Relaxed structures: amorphous SiO2/HfO2 with an oxide layer of 75% Sr and 25% P

Each slab has the added oxide between SiO2 below and HfO2 above. Learned potentials melted, quenched and relaxed it. DFT then relaxed only its middle, for up to 12 steps.

A slab (Hf24O107P2Si24Sr6), relaxed in r2SCAN:
163
Lattice="10.5 0 0 0 10.5 0 0 0 29" pbc="T T F"
O 4.816 9.271 5.009
O 5.303 1.534 5.136
O 2.946 6.941 5.232
O 7.318 10.379 5.22
O 1.127 8.597 5.323
O 5.71 4.229 5.436
Si 5.718 0.02 5.583
O 1.994 0.681 5.653
O 5.503 6.865 5.717
Si 4.252 7.87 5.725
O 0.053 6.23 5.8
O 7.854 5.862 5.935
Si 1.434 7.113 5.918
O 9.991 10.393 5.926
Si 5.011 2.874 6.018
O 3.381 3.003 5.983
O 0.699 2.908 6.093
Si 8.499 0.38 6.232
O 8.59 2.023 6.21
Si 6.28 5.552 6.224
Si 1.025 9.971 6.152
Si 2.096 2.129 6.409
Si 9.253 5.872 6.767
Si 9.8 2.844 6.94
O 5.594 0.103 7.206
O 3.852 8.416 7.192
O 9.397 4.352 7.306
O 1.685 7.072 7.538
O 5.571 2.79 7.562
O 1.512 9.627 7.682
O 8.112 10.235 7.676
O 6.005 5.307 7.825
O 2.183 1.842 8.013
O 9.069 6.907 8.031
Si 2.499 8.381 8.073
O 10.091 1.973 8.276
Si 6.66 10.375 8.388
Si 5.738 3.947 8.701
Si 0.973 2.014 9.112
O 6.282 9.151 9.374
O 6.975 1.123 9.539
O 4.401 3.754 9.542
O 7.058 3.768 9.56
O 2.859 8.303 9.605
O 0.905 3.545 9.69
Si 9.165 6.812 9.668
O 7.637 7.034 10.169
O 0.825 0.965 10.309
O 9.557 5.362 10.27
O 10.308 7.798 10.338
Si 7.494 2.445 10.374
O 3.079 5.696 10.448
Si 6.468 8.099 10.629
O 9.05 2.794 10.675
Si 10.187 3.954 10.687
Si 3.38 7.257 10.718
Si 3.78 4.318 10.909
O 4.974 7.439 10.854
O 2.791 3.214 11.535
Si 0.651 8.043 11.749
Si 0.215 0.559 11.802
O 6.673 2.513 11.801
O 2.282 7.55 11.891
O 4.97 4.597 11.957
O 6.992 8.577 12.044
O 0.925 9.611 12.034
O 9.176 0.515 12.156
O 0.35 4.026 12.187
Si 1.634 3.097 12.662
Sr 6.849 0.253 12.841
O 1.051 1.585 12.815
Si 5.932 3.616 12.863
O 0.001 7.367 13.016
Sr 8.266 6.728 13.298
O 6.992 4.576 13.584
O 4.326 9.39 13.688
O 5.026 2.668 13.807
O 2.183 3.497 14.11
Sr 2.323 8.068 14.329
P 4.806 9.713 15.099
O 6.308 10.027 15.108
Hf 3.528 2.405 15.311
O 9.788 5.476 15.346
Sr 10.329 3.193 15.497
O 3.997 0.475 15.572
O 8.734 7.607 15.781
Sr 6.72 4.807 16.037
O 4.421 8.517 16.01
O 0.786 7.504 16.081
P 9.925 6.731 16.21
O 1.87 2.37 16.548
O 8.171 2.704 16.466
O 4.742 3.309 16.493
Sr 8.164 9.772 16.698
O 9.995 6.38 17.722
O 6.012 6.602 17.794
O 2.974 6.811 18.018
O 10.223 9.233 18.008
O 2.798 9.313 18.127
O 6.257 9.394 18.051
O 10.134 3.605 18.177
Hf 4.691 8.034 18.182
O 3.01 4.202 18.307
O 6.634 4.167 18.322
Hf 1.247 7.898 18.274
Hf 8.143 2.743 18.42
Hf 1.532 2.808 18.533
Hf 4.804 3.092 18.516
O 8.534 0.797 18.736
O 3.414 1.7 18.956
O 6.245 1.758 19.064
O 0.978 1.11 19.476
Hf 6.432 5.728 19.65
Hf 9.9 5.251 19.682
Hf 2.974 5.592 19.741
Hf 9.973 10.225 19.691
Hf 6.592 10.397 19.691
Hf 2.819 10.469 19.717
O 8.271 6.37 19.807
O 1.092 6.523 19.765
O 4.684 6.842 19.953
O 4.694 9.56 20.099
O 8.462 3.781 20.205
O 1.287 4.025 20.22
O 4.756 4.228 20.189
O 1.233 9.128 20.188
O 8.218 9.312 20.271
O 2.992 10.466 21.845
O 6.488 10.462 21.847
O 2.994 5.215 21.853
O 6.49 5.212 21.856
O 9.989 5.211 21.856
O 9.992 10.461 21.851
O 2.987 2.689 22.048
O 6.488 2.688 22.047
O 9.993 2.685 22.047
O 6.491 7.934 22.046
O 9.989 7.936 22.042
O 2.988 7.94 22.051
Hf 1.24 3.8 22.34
Hf 4.739 3.802 22.341
Hf 8.242 3.801 22.338
Hf 4.741 9.049 22.333
Hf 1.238 9.052 22.332
Hf 8.239 9.051 22.332
Hf 2.989 1.213 23.433
Hf 6.488 1.214 23.431
Hf 9.99 1.215 23.434
Hf 2.989 6.465 23.437
Hf 6.491 6.463 23.438
Hf 9.99 6.468 23.435
O 1.246 5.172 23.809
O 4.74 5.169 23.815
O 8.242 5.171 23.811
O 1.247 10.419 23.806
O 4.741 10.419 23.805
O 8.233 10.423 23.803
O 1.238 2.36 23.866
O 4.735 2.36 23.861
O 8.241 2.362 23.858
O 1.235 7.613 23.86
O 4.741 7.609 23.859
O 8.241 7.613 23.859

A slab (Hf24O107P2Si24Sr6), relaxed in r2SCAN:
163
Lattice="10.5 0 0 0 10.5 0 0 0 29" pbc="T T F"
O 3.835 1.949 5.053
O 5.42 7.312 5.052
O 4.566 9.791 5.135
O 7.179 9.641 5.213
O 4.214 4.76 5.3
O 2.009 0.063 5.487
O 0.617 8.298 5.544
O 9.753 10.49 5.545
O 2.869 7.014 5.591
Si 5.799 8.831 5.618
Si 3.579 0.453 5.696
O 0.619 5.64 5.679
Si 4.319 6.324 5.795
O 7.817 1.751 5.902
Si 3.627 3.347 5.899
Si 8.202 0.136 6.025
Si 0.658 9.84 6.041
O 2.006 3.444 6.077
Si 1.352 7.005 6.139
O 9.778 3.491 6.187
Si 0.667 4.243 6.509
Si 8.435 2.931 6.887
O 5.976 8.555 7.211
O 3.978 0.544 7.274
O 4.425 3.103 7.295
O 7.401 4.099 7.41
O 4.625 6.351 7.398
O 8.092 10.269 7.62
O 0.725 9.852 7.65
O 1.272 7.04 7.773
Si 4.677 1.736 8.133
O 0.771 4.534 8.108
Si 5.634 7.336 8.224
O 8.822 2.155 8.254
O 9.27 6.051 8.307
O 6.238 1.427 8.457
Si 7.91 5.152 8.645
Si 0.352 5.986 8.644
Si 7.788 0.97 8.668
O 6.863 6.361 8.674
Si 1.133 10.151 9.166
O 1.075 1.252 9.525
O 3.947 1.847 9.542
O 4.783 7.929 9.48
O 2.597 9.545 9.524
O 10.42 9.494 10.019
O 7.962 4.554 10.109
O 8.149 0.534 10.195
O 0.661 5.906 10.223
O 2.8 4.104 10.306
Si 3.558 8.553 10.374
Si 3.568 2.757 10.817
Si 0.875 1.895 11.019
Si 1.472 4.734 11.034
Si 9.39 10.228 11.048
O 0.441 3.455 11.131
O 2.603 7.476 11.094
Sr 7.208 2.815 11.547
O 4.315 9.299 11.625
O 10.223 0.998 11.732
O 2.398 1.867 11.668
O 4.801 2.895 11.79
Sr 8.101 6.726 11.817
O 8.86 9.182 12.073
O 1.994 5.356 12.426
Si 2.454 6.933 12.661
O 6.473 8.178 12.852
Si 4.933 8.415 12.882
O 4.055 7.058 13.149
O 6.762 1.097 13.351
Sr 4.136 1.38 13.586
O 6.81 5.417 13.647
O 9.4 5.653 13.604
O 1.512 7.586 13.722
O 8.174 3.226 13.888
O 4.556 9.485 14.117
Si 8.178 4.861 14.275
Sr 7.979 9.562 14.271
Si 7.16 2.111 14.535
O 5.76 2.782 15.049
Sr 0.438 6.227 15.383
O 1.125 3.868 15.486
O 7.914 1.297 15.696
Sr 5.625 5.951 15.71
P 4.888 9.36 15.676
O 6.19 8.591 15.811
O 8.19 4.999 15.906
O 2.853 2.054 15.952
O 4.944 0.317 16.106
O 3.736 8.538 16.238
O 0.422 1.559 16.345
P 1.47 2.682 16.331
O 9.258 9.37 16.621
Hf 4.797 2.422 16.78
O 4.017 4.258 16.842
Hf 9.132 0.868 17.209
O 6.498 3.541 17.689
O 9.535 6.535 17.772
O 9.258 2.982 17.912
O 1.633 3.23 17.853
O 1.727 6.545 17.882
O 6.984 6.607 17.887
O 1.611 9.8 17.858
Hf 8.328 4.767 17.966
Hf 8.352 8.287 18.08
O 7.474 10.221 18.136
Hf 2.933 8.389 18.154
O 4.238 6.699 18.333
Hf 3.051 5.008 18.413
O 4.886 1.629 18.65
O 4.408 9.321 19.007
O 9.853 0.975 19.126
Hf 0.277 2.932 19.444
Hf 0.345 6.556 19.437
Hf 5.828 6.483 19.52
O 9.8 8.451 19.458
Hf 6.023 10.295 19.481
Hf 5.926 3.113 19.575
O 9.793 4.789 19.554
Hf 0.744 10.114 19.569
O 4.566 4.644 19.695
O 7.143 4.877 19.913
O 6.91 8.316 19.903
O 1.756 4.847 19.985
O 1.862 8.241 20
O 1.668 1.403 20.058
O 7.031 1.484 20.112
O 0.609 3.1 21.662
O 5.855 3.116 21.66
O 0.613 6.603 21.663
O 5.858 6.606 21.661
O 0.606 10.109 21.656
O 5.856 10.103 21.653
O 8.388 6.604 21.85
O 3.133 10.108 21.848
O 3.133 3.11 21.86
O 8.383 3.109 21.855
O 3.136 6.607 21.856
O 8.38 10.105 21.86
Hf 2.018 1.357 22.142
Hf 7.271 1.358 22.142
Hf 2.02 4.858 22.148
Hf 7.267 4.858 22.145
Hf 2.021 8.358 22.14
Hf 7.269 8.353 22.142
Hf 4.604 3.109 23.246
Hf 9.854 3.105 23.244
Hf 4.606 6.608 23.246
Hf 9.853 6.604 23.243
Hf 4.604 10.107 23.236
Hf 9.856 10.104 23.241
O 0.647 1.353 23.616
O 5.896 1.359 23.609
O 0.647 4.853 23.618
O 5.898 4.861 23.62
O 0.648 8.36 23.61
O 5.898 8.358 23.613
O 3.457 1.356 23.668
O 8.707 1.358 23.669
O 3.457 4.861 23.677
O 8.706 4.858 23.672
O 3.457 8.361 23.667
O 8.707 8.351 23.669

A slab (Hf24O107P2Si24Sr6), relaxed in r2SCAN:
163
Lattice="10.5 0 0 0 10.5 0 0 0 29" pbc="T T F"
O 3.696 0.195 5.065
O 1.957 2.213 5.102
O 0.95 10.071 5.152
O 6.264 9.827 5.265
O 7.103 7.134 5.438
O 8.821 9.131 5.448
Si 2.177 0.62 5.525
O 6.562 4.452 5.533
O 9.173 5.46 5.529
O 1.336 4.87 5.619
O 0.394 7.495 5.78
Si 5.102 0.3 5.921
O 3.919 3.954 5.877
Si 7.304 8.705 5.893
Si 10.387 9.056 5.936
O 5.554 1.892 6.041
Si 2.313 3.588 5.969
Si 7.601 5.665 5.975
Si 0.138 5.901 6.129
Si 5.445 3.518 6.335
O 2.238 0.575 7.133
O 4.855 10.169 7.405
O 2.057 3.175 7.516
O 6.982 8.707 7.506
O 10.259 9.547 7.478
O 7.612 5.646 7.598
O 0.058 5.784 7.744
O 5.776 3.847 7.925
Si 1.889 1.726 8.201
O 4.657 7.613 8.31
Si 5.565 8.991 8.271
O 8.019 3.322 8.538
O 0.335 1.472 8.597
Si 6.919 4.729 8.729
O 2.748 5.743 8.651
O 8.696 0.509 8.85
Si 10.296 10.442 8.807
Si 1.125 5.919 9.006
Si 4.139 6.409 9.212
Si 8.088 1.943 9.358
O 2.822 1.547 9.512
O 5.361 5.415 9.482
O 1.054 7.42 9.584
O 5.912 9.453 9.775
O 6.583 1.723 10.046
O 2.682 9.494 10.077
Sr 4.497 3.154 10.23
O 0.772 4.923 10.236
O 7.569 5.152 10.241
O 0.135 9.692 10.175
Si 1.351 8.674 10.53
O 3.837 6.972 10.72
Si 2.86 0.455 10.799
O 8.756 2.213 10.838
O 4.421 0.562 11.272
Si 5.723 10.076 11.257
Si 7.359 1.948 11.7
Si 1.262 4.516 11.746
Si 7.031 4.914 11.734
O 2.651 3.755 11.782
O 6.355 3.42 11.864
O 1.907 0.77 11.98
Si 4.773 7.216 11.998
O 6.834 0.401 12.103
O 1.513 8.301 12.092
O 5.45 8.685 12.143
O 5.965 6.101 12.287
O 0.103 3.609 12.501
O 8.28 4.929 12.792
O 1.318 5.839 12.765
O 8.165 2.27 13.155
Si 9.121 3.56 13.226
O 3.71 7.113 13.237
Si 2.058 7.23 13.174
Sr 2.136 2.216 13.79
O 1.614 7.6 14.684
O 9.492 3.675 14.784
Sr 6.182 6.916 14.913
O 2.517 4.39 15.142
O 10.082 9.452 15.053
O 5.671 4.307 15.435
Sr 0.435 5.434 15.377
O 0.895 1.975 16.05
O 7.881 8.572 15.986
O 8.41 0.57 16.099
P 8.971 9.634 16.117
O 2.412 10.259 16.072
O 4.05 2.182 16.209
Hf 1.149 8.811 16.235
Hf 9.536 2.466 16.442
O 4.338 6.425 16.449
Hf 3.814 4.319 16.472
O 7.517 5.533 16.466
O 7.425 2.945 16.638
P 6.68 4.27 16.608
Sr 6.069 0.848 17.184
Hf 2.525 1.446 17.179
O 0.414 7.026 17.181
O 9.796 9.427 17.438
O 9.862 4.19 17.478
O 5.636 8.98 17.822
O 5.79 4.262 17.908
O 2.626 3.438 17.971
Sr 8.529 6.943 18.126
Hf 4.341 7.495 18.087
O 2.491 8.48 18.089
O 9.737 1.839 18.355
O 3.412 0.591 18.776
O 3.167 5.888 18.903
Hf 1.385 6.813 18.884
O 5.932 6.72 19.118
O 7.413 0.036 19.185
Hf 9.716 3.698 19.432
O 8.05 4.91 19.645
O 0.718 0.028 19.684
O 0.691 5.177 19.702
Hf 9.275 0.589 19.78
Hf 2.546 4.072 19.847
Hf 6.341 8.99 19.77
Hf 2.466 9.792 19.945
Hf 6.142 4.947 19.964
O 1.009 2.781 20.25
O 7.962 8.049 20.228
O 4.328 8.507 20.192
O 8.322 2.365 20.286
O 4.5 3.686 20.272
O 1.126 8.074 20.287
O 2.711 1.091 21.844
O 6.216 1.091 21.844
O 9.714 1.091 21.845
O 2.719 6.342 21.844
O 6.22 6.341 21.841
O 9.716 6.34 21.843
O 2.719 3.619 22.044
O 6.221 3.62 22.041
O 9.719 3.619 22.043
O 2.718 8.87 22.039
O 6.217 8.869 22.036
O 9.719 8.869 22.039
Hf 0.968 2.507 22.33
Hf 4.471 2.509 22.329
Hf 7.969 2.506 22.33
Hf 0.968 7.758 22.326
Hf 4.467 7.757 22.324
Hf 7.968 7.757 22.323
Hf 2.72 5.093 23.431
Hf 6.221 5.096 23.429
Hf 9.719 5.093 23.43
Hf 2.717 10.344 23.429
Hf 6.217 10.341 23.428
Hf 9.716 10.343 23.429
O 0.965 1.139 23.803
O 4.465 1.14 23.801
O 7.966 1.14 23.805
O 0.969 6.388 23.799
O 4.471 6.389 23.798
O 7.968 6.392 23.802
O 7.965 9.198 23.848
O 0.968 3.947 23.858
O 4.472 3.949 23.855
O 7.969 3.95 23.855
O 0.967 9.198 23.851
O 4.468 9.197 23.852

A slab (Hf24O107P2Si24Sr6), relaxed in r2SCAN:
163
Lattice="10.5 0 0 0 10.5 0 0 0 29" pbc="T T F"
O 8.274 3.358 5.049
O 6.327 1.685 5.13
O 5.627 4.313 5.364
O 10.084 5.055 5.458
O 4.597 10.316 5.49
O 1.891 0.118 5.589
Si 6.782 3.162 5.621
O 0.167 2.249 5.763
Si 9.652 3.538 5.905
O 1.067 7.062 5.911
O 9.02 7.674 5.93
O 9.786 10.264 5.89
O 7.184 9.766 5.992
Si 5.993 0.391 6.058
O 3.271 8.268 6.13
O 3.303 5.57 6.205
Si 3.222 9.884 6.21
Si 0.534 0.724 6.292
Si 10.114 6.482 6.268
Si 8.67 9.215 6.421
Si 4.653 4.762 6.63
Si 2.508 6.942 6.622
O 6.888 3.154 7.249
O 4.352 3.371 7.466
O 9.363 3.619 7.488
O 5.704 0.952 7.582
O 5.41 5.811 7.596
O 3.261 10.345 7.762
O 0.81 0.624 7.922
O 9.987 6.098 7.86
O 8.748 9.251 8.042
Si 5.638 2.513 8.055
O 2.224 7.022 8.215
Si 9.175 4.836 8.527
O 6.569 7.898 8.54
Si 2.168 0.381 8.812
O 7.698 5.417 8.791
Si 6.348 6.304 8.796
Si 7.707 8.863 9.203
O 2.798 1.673 9.543
O 5.708 2.957 9.587
Si 2.176 6.721 9.838
O 6.762 9.953 9.935
O 9.667 4.367 9.987
O 1.597 5.242 10.035
O 1.693 9.909 9.97
O 5.735 5.542 10.094
O 8.547 8.15 10.413
O 3.599 6.93 10.585
Si 5.322 4.073 10.848
O 1.176 7.623 10.806
Si 2.7 2.431 10.98
O 3.768 3.627 11.038
Si 0.516 4.435 10.956
O 1.183 2.973 11.143
Si 1.235 9.175 11.296
Si 6.212 9.444 11.395
O 5.89 7.831 11.463
O 6.571 3.338 11.738
O 4.859 10.231 11.698
Sr 8.053 5.577 11.8
Si 4.649 6.797 11.844
O 10.266 9.513 11.907
Si 8.816 8.727 11.97
O 2.965 1.426 12.222
O 10.469 5.085 12.291
O 5.126 5.306 12.281
O 7.524 9.665 12.339
O 2.325 9.47 12.47
Si 3.607 0.012 12.69
O 8.883 7.471 12.912
P 6.899 2.914 13.208
O 4.013 7.475 13.193
O 7.95 1.854 13.283
Sr 0.56 6.97 13.714
O 5.586 2.427 13.89
O 7.397 4.222 13.883
O 4.145 0.047 14.197
O 2.775 5.65 14.587
Si 3.509 7.106 14.701
O 1.112 3.038 15.089
Sr 9.269 2.96 15.076
Sr 5.326 4.595 15.342
Hf 5.783 0.902 15.366
O 2.479 8.157 15.371
O 9.876 8.672 15.549
Sr 2.045 0.832 15.699
O 0.131 5.89 15.808
O 4.709 7.027 15.819
O 7.595 9.966 15.754
O 9.874 0.657 16.053
Hf 1.779 4.56 16.084
O 7.02 2.247 16.186
P 9.084 9.853 16.179
O 4.36 1.45 16.471
O 3.552 3.959 16.619
Hf 0.355 7.378 17.142
Hf 3.517 7.812 17.448
O 2.044 6.345 17.495
O 1.618 2.859 17.735
Sr 6.935 7.844 17.747
O 4.986 9.319 17.68
O 9.062 9.338 17.679
O 5.707 4.15 17.844
O 1.752 8.974 17.789
O 8.914 3.882 17.856
Hf 3.789 2.708 18.187
Hf 7.131 2.73 18.154
O 9.614 6.637 18.425
Hf 10.394 2.586 18.637
O 4.645 6.715 18.618
O 8.565 1.411 18.718
O 5.637 1.602 18.863
O 3.2 0.86 18.988
Hf 5.095 10.272 19.438
O 0.329 0.88 19.527
O 7.151 6.301 19.519
Hf 5.425 5.193 19.569
Hf 8.808 5.211 19.556
Hf 1.821 9.991 19.567
Hf 9 10.181 19.596
O 7.057 9.432 19.801
O 3.881 3.792 19.88
O 7.188 3.791 20.002
O 3.569 8.998 20.032
O 10.416 3.87 20.05
O 0.053 8.943 20.055
O 1.851 5.023 21.677
O 5.352 5.027 21.678
O 8.844 5.027 21.679
O 1.851 10.272 21.672
O 5.352 10.275 21.674
O 8.842 10.276 21.673
O 1.854 2.496 21.867
O 5.356 2.499 21.873
O 8.854 2.5 21.871
O 1.853 7.746 21.869
O 5.354 7.748 21.874
O 8.852 7.749 21.871
Hf 0.104 3.612 22.159
Hf 3.604 3.612 22.159
Hf 7.104 3.616 22.162
Hf 0.104 8.86 22.155
Hf 3.605 8.861 22.156
Hf 7.103 8.866 22.159
Hf 1.854 1.024 23.255
Hf 5.355 1.026 23.259
Hf 8.853 1.027 23.257
Hf 1.854 6.275 23.259
Hf 5.354 6.276 23.263
Hf 8.852 6.277 23.262
O 0.102 4.981 23.63
O 3.604 4.981 23.632
O 7.101 4.983 23.64
O 0.101 10.231 23.625
O 3.603 10.23 23.627
O 7.102 10.232 23.635
O 0.105 2.172 23.684
O 3.603 2.171 23.685
O 7.105 2.173 23.685
O 0.104 7.423 23.685
O 3.603 7.423 23.686
O 7.105 7.425 23.688

A slab (Hf24O107P2Si24Sr6), relaxed in r2SCAN:
163
Lattice="10.5 0 0 0 10.5 0 0 0 30" pbc="T T F"
O 10.432 10.447 5.424
O 2.629 0.649 5.525
O 0.204 5.222 5.522
O 7.85 9.579 5.548
O 2.8 4.302 5.642
O 0.784 2.546 5.703
O 8.093 5.905 5.713
O 5.471 4.987 5.754
O 6.049 7.687 5.907
O 9.876 7.841 5.876
O 5.212 10.276 5.921
Si 1.084 0.961 6.006
Si 1.238 4.073 6.103
Si 9.383 9.387 6.117
O 4.524 2.376 6.237
Si 6.55 6.152 6.22
Si 9.622 6.257 6.223
Si 4.257 4.004 6.337
Si 6.425 9.243 6.305
Si 4.026 0.804 6.394
O 1.032 0.646 7.593
O 1.184 4.244 7.715
O 9.28 9.691 7.723
O 6.723 6.075 7.815
O 9.85 6.064 7.841
O 3.598 0.367 7.927
O 4.113 4.438 7.894
O 6.734 9.429 7.907
Si 2.177 0.593 8.716
Si 0.467 5.274 8.735
Si 8.024 10.09 8.671
O 7.815 1.216 8.761
O 5.628 2.714 9.041
Si 4.735 4.022 9.33
Si 6.732 6.219 9.407
O 1.519 6.341 9.37
O 1.981 9.642 9.484
Si 7.002 2.211 9.736
O 6.088 7.581 9.929
O 2.257 1.613 9.968
O 10.314 4.491 9.97
O 5.744 5.077 10.003
O 7.994 3.399 10.13
O 8.175 5.994 10.069
O 7.849 9.543 10.175
O 3.593 3.888 10.469
Si 8.863 4.646 10.696
O 3.709 6.933 10.691
O 10.192 9.737 10.673
Si 2.147 6.666 10.818
Si 1.228 9.447 10.881
O 6.457 1.53 11.082
Si 5.054 7.736 11.153
O 4.713 9.324 11.207
O 1.462 7.972 11.521
Si 8.795 9.747 11.461
Si 2.476 1.401 11.597
O 1.894 5.417 11.848
Si 2.929 4.144 11.916
O 1.675 0.04 12.009
O 3.966 1.098 12.139
O 8.586 0.673 12.211
O 2.022 2.821 12.243
O 8.91 4.745 12.273
Si 7.115 1.294 12.535
O 8.651 8.592 12.541
O 5.586 7.188 12.572
Si 4.667 10.195 12.566
O 3.961 4.44 13.122
O 6.155 0.07 13.172
Sr 6.755 4.909 13.423
O 7.027 2.49 13.549
O 4.118 9.191 13.712
Sr 10.468 5.18 14.092
Si 8.779 8.357 14.175
O 10.131 7.551 14.413
Sr 1.791 8.685 14.444
O 7.475 7.455 14.534
O 2.636 0.675 14.623
Hf 5.58 7.988 14.566
O 8.631 9.805 14.938
Hf 3.57 4.86 15.047
O 2.072 6.058 15.108
O 0.392 1.671 15.245
O 4.99 6.279 15.313
O 2.444 3.079 15.442
P 1.894 1.603 15.518
Sr 6.283 1.383 15.615
O 7.898 4.693 15.611
O 4.935 3.548 15.994
O 8.583 2.364 16.227
O 5.748 9.183 16.184
O 0.607 9.658 16.24
Hf 9.589 0.454 16.288
P 8.781 3.863 16.549
O 10.216 4.342 16.466
O 2.216 1.287 17.04
Hf 3.715 2.792 17.369
Sr 6.255 5.538 17.482
O 7.827 0.279 17.634
Sr 1.137 6.221 17.593
O 4.955 1.154 17.742
O 2.92 4.552 17.824
O 2.756 8.308 17.875
O 8.211 4.059 18.004
Hf 6.435 9.411 18.009
Hf 1.285 9.719 18.147
O 10.284 0.669 18.222
O 7.47 7.738 18.158
O 10.359 8.407 18.592
O 5.152 3.536 18.788
O 4.683 6.432 19.113
O 9.908 5.88 19.251
Hf 8.739 0.891 19.524
O 5.081 9.707 19.505
Hf 8.867 7.635 19.608
Hf 5.077 1.564 19.691
Hf 3.567 8.005 19.684
Hf 3.731 4.721 19.753
O 7.023 1.827 19.94
Hf 8.897 4.372 19.937
O 3.212 2.571 19.979
O 9.645 2.566 20.049
O 2.26 6.202 19.958
O 1.988 9.559 20.043
O 7.959 9.562 20.149
O 7.596 6.018 20.291
O 5.157 7.924 21.402
O 0.013 4.479 21.531
O 5.138 4.662 21.478
O 10.45 7.736 21.542
O 0.023 0.661 21.616
O 5.359 0.882 21.713
O 2.625 4.386 21.715
O 2.547 7.848 21.656
O 2.564 0.73 21.802
Hf 1.724 2.594 21.943
Hf 6.551 9.543 21.949
O 7.819 4.087 22.005
Hf 1.518 6.048 21.962
Hf 1.436 9.544 22.026
Hf 6.76 5.913 22.133
O 7.795 7.939 22.176
O 7.87 0.454 22.601
Hf 6.671 2.392 23.091
Hf 4.034 7.821 23.07
Hf 9.398 4.272 23.189
Hf 4.154 4.522 23.224
Hf 9.456 7.614 23.227
Hf 4.086 0.635 23.323
Hf 9.631 0.935 23.322
O 3.31 2.599 23.394
O 0.395 2.598 23.469
O 0.204 6.024 23.531
O 5.383 6.351 23.507
O 5.329 9.358 23.519
O 2.891 6.139 23.56
O 2.78 9.481 23.632
O 8.264 5.964 23.65
O 10.303 9.509 23.675
O 8.482 2.544 24.031
O 5.842 3.877 24.011
O 5.612 1.325 24.331

A slab (Hf24O107P2Si24Sr6), relaxed in r2SCAN:
163
Lattice="10.5 0 0 0 10.5 0 0 0 30" pbc="T T F"
O 8.019 7.15 5.484
O 6.321 9.27 5.589
O 5.318 6.712 5.736
O 8.17 0.663 5.939
O 4.869 4.063 5.877
O 5.598 1.404 6.111
O 0.346 6.641 6.131
Si 6.573 7.713 6.062
O 3.066 2.214 6.289
Si 6.651 0.181 6.376
O 2.818 5.676 6.383
O 0.367 1.914 6.527
Si 4.449 5.534 6.476
Si 9.285 6.987 6.522
Si 4.62 2.615 6.609
O 8.524 3.012 6.708
Si 9.27 1.555 6.804
O 1.88 10.378 6.854
Si 1.857 1.486 7.086
Si 1.638 6.504 7.133
O 9.398 8.479 7.175
O 8.886 5.684 7.405
O 2.342 7.92 7.453
O 6.735 7.722 7.682
Si 8.494 4.187 7.821
O 6.513 10.289 7.974
O 9.37 0.597 8.128
O 4.791 5.529 8.072
Si 1.972 9.331 8.088
O 4.869 2.918 8.21
Si 9.541 9.507 8.431
O 7.057 4.287 8.521
O 1.124 5.967 8.6
O 2.27 1.735 8.674
O 9.59 3.572 8.849
Si 6.81 8.898 8.792
Si 5.484 4.293 8.866
O 0.569 9.319 8.924
O 3.149 9.835 9.08
O 8.341 9.025 9.406
Si 2.5 0.668 9.863
O 5.877 8.791 10.063
Si 1.223 5.9 10.229
Si 9.539 3.94 10.463
O 5.443 4.395 10.47
O 1.017 0.576 10.572
O 10.2 5.432 10.614
O 1.479 7.376 10.891
O 2.213 4.91 11.038
O 3.489 0.917 11.116
O 8.066 4.265 11.107
O 4.093 7.408 11.171
O 10.382 2.825 11.273
O 6.689 6.608 11.293
Si 5.62 7.851 11.339
Si 6.586 4.949 11.514
Si 0.322 1.345 11.819
Si 2.693 7.647 11.963
O 9.408 0.752 12.349
Si 2.941 0.296 12.537
O 2.622 9.199 12.465
O 5.764 8.7 12.722
Si 2.225 4.9 12.764
O 1.579 1.163 12.918
Sr 9.319 6.224 12.902
O 6.31 4.693 13.027
O 2.731 6.499 13.101
O 0.709 4.75 13.27
O 3.271 3.896 13.374
O 4.272 0.417 13.502
O 6.916 0.437 13.53
Si 8.576 0.44 13.748
Si 5.623 9.919 13.813
O 0.35 7.778 13.915
Sr 5.228 2.84 13.967
O 8.986 9.357 14.002
P 10.281 8.822 14.792
O 9.171 1.43 14.861
O 8.687 5.32 14.956
O 5.293 9.302 15.243
O 0.597 10.041 15.237
Sr 10.461 3.62 15.299
Sr 4.775 6.615 15.344
O 2.378 7.54 15.952
O 7.02 7.401 16.18
O 9.677 8.375 16.165
O 7.587 10.446 16.183
O 5.159 3.254 16.309
O 0.382 5.905 16.302
O 2.732 5.132 16.445
Hf 8.73 6.435 16.491
Hf 9.489 0.2 16.724
P 1.789 6.358 16.68
Sr 2.972 9.867 16.654
O 2.361 2.017 17.161
Hf 6.481 9.085 17.229
O 9.842 2.045 17.44
Hf 3.664 3.516 17.469
O 4.754 7.837 17.481
O 5.146 0.139 17.776
O 8.579 4.991 17.845
Sr 6.952 2.105 17.96
O 0.876 10.366 18.071
O 1.711 6.693 18.204
O 8.32 10.224 18.422
O 4.462 5.197 18.616
Hf 0.917 1.92 18.669
O 8.047 7.507 18.791
O 1.611 3.803 19.047
O 4.56 2.584 19.089
Hf 4.55 7.398 19.354
Hf 8.097 5.628 19.622
O 5.981 8.916 19.604
O 3.213 8.995 19.559
Hf 4.689 0.251 19.723
O 7.04 3.847 19.691
Hf 1.325 5.532 19.82
Hf 8.184 9.174 20.017
Hf 1.261 9.761 19.977
Hf 5.208 4.182 20.115
O 2.749 0.945 20.239
O 10.458 1.081 20.242
O 9.966 5.983 20.326
O 6.192 6.248 20.337
O 10.098 8.753 20.256
O 6.412 1.005 20.369
O 3.023 6.352 20.44
O 1.218 5.026 21.976
O 4.714 5.027 21.978
O 8.223 5.029 21.978
O 1.214 10.277 21.97
O 4.724 10.278 21.971
O 8.218 10.279 21.971
O 1.222 2.305 22.159
O 4.717 2.306 22.164
O 8.22 2.305 22.164
O 1.22 7.551 22.168
O 4.719 7.553 22.166
O 8.217 7.554 22.166
Hf 2.968 1.187 22.449
Hf 6.468 1.188 22.452
Hf 9.97 1.186 22.451
Hf 2.968 6.434 22.461
Hf 6.467 6.437 22.458
Hf 9.968 6.435 22.461
Hf 1.221 3.769 23.557
Hf 4.718 3.77 23.559
Hf 8.222 3.77 23.557
Hf 1.218 9.021 23.555
Hf 4.72 9.022 23.555
Hf 8.218 9.025 23.555
O 2.964 5.061 23.934
O 6.469 5.064 23.929
O 9.973 5.063 23.935
O 2.966 10.311 23.917
O 6.471 10.317 23.927
O 9.968 10.315 23.926
O 2.968 2.617 23.984
O 6.468 2.623 23.98
O 9.972 2.62 23.977
O 2.971 7.871 23.987
O 6.467 7.874 23.984
O 9.967 7.873 23.983
